Relaxed point defects in AgHg2GaS4 (I-42m)

Each is one defect in a periodic cell, named by the atoms that it adds and removes. Nearby atoms may have rearranged, and its site needn't be the most stable one. Unless it was free, the lattice is the bulk crystal's, which may come from another functional.

One S vacancy (Ag8Ga8Hg16S31), relaxed in r2SCAN+rVV10:
63
Lattice="-11.6341 0 0 0 -11.6341 0 17.4512 17.4512 11.0397" pbc="T T T"
Ga -2.806 -8.747 0.043
Ag -0.019 -5.834 0.048
Ga -8.747 -2.806 0.043
Ag -5.834 -0.019 0.048
Ga -2.892 -2.892 0.058
Ag 0.015 0.015 0.143
S -4.237 -7.397 1.223
S 1.527 -7.444 1.24
S -7.397 -4.237 1.223
S -7.444 1.527 1.24
S -1.562 -4.249 1.322
S -4.249 -1.562 1.322
S 1.694 -1.413 1.411
S -1.413 1.694 1.411
Hg 2.897 -5.881 2.666
Hg 0.163 -2.941 2.66
Hg -2.941 0.163 2.66
Hg -5.881 2.897 2.666
Hg -2.86 -5.938 2.787
Hg -5.938 -2.86 2.787
Hg 2.558 0.594 3.214
Hg 0.594 2.558 3.214
S 4.342 -1.152 4.141
S -1.152 4.342 4.141
S -4.487 -4.487 4.185
S 1.396 -4.501 4.25
S -1.335 -1.335 4.164
S -4.501 1.396 4.25
S 4.43 4.43 4.239
Ag 2.626 2.626 5.203
Ag -2.914 -2.914 5.438
Ag 2.963 -2.856 5.408
Ag -2.856 2.963 5.408
Ga 5.798 5.798 5.447
Ga 5.76 0.035 5.47
Ga 0.035 5.76 5.47
Ga -0.343 -0.343 5.857
S 4.36 1.405 6.694
S 1.405 4.36 6.694
S 7.168 4.469 6.718
S 10.34 7.142 6.724
S 4.469 7.168 6.718
S 7.142 10.34 6.724
S 10.278 1.371 6.816
S 1.371 10.278 6.816
Hg 5.743 2.968 8.203
Hg 2.968 5.743 8.203
Hg 8.692 5.873 8.213
Hg 5.873 8.692 8.213
Hg 11.694 2.964 8.36
Hg 11.717 8.574 8.367
Hg 2.964 11.694 8.36
Hg 8.574 11.717 8.367
S 10.046 4.29 9.735
S 4.29 10.046 9.735
S 10.052 10.052 9.661
S 4.279 4.279 9.836
S 13.304 7.297 9.824
S 7.369 7.369 9.765
S 13.201 13.201 9.841
S 7.297 13.304 9.824
Ga 8.742 8.742 11.008
Ag 11.57 11.57 11.015
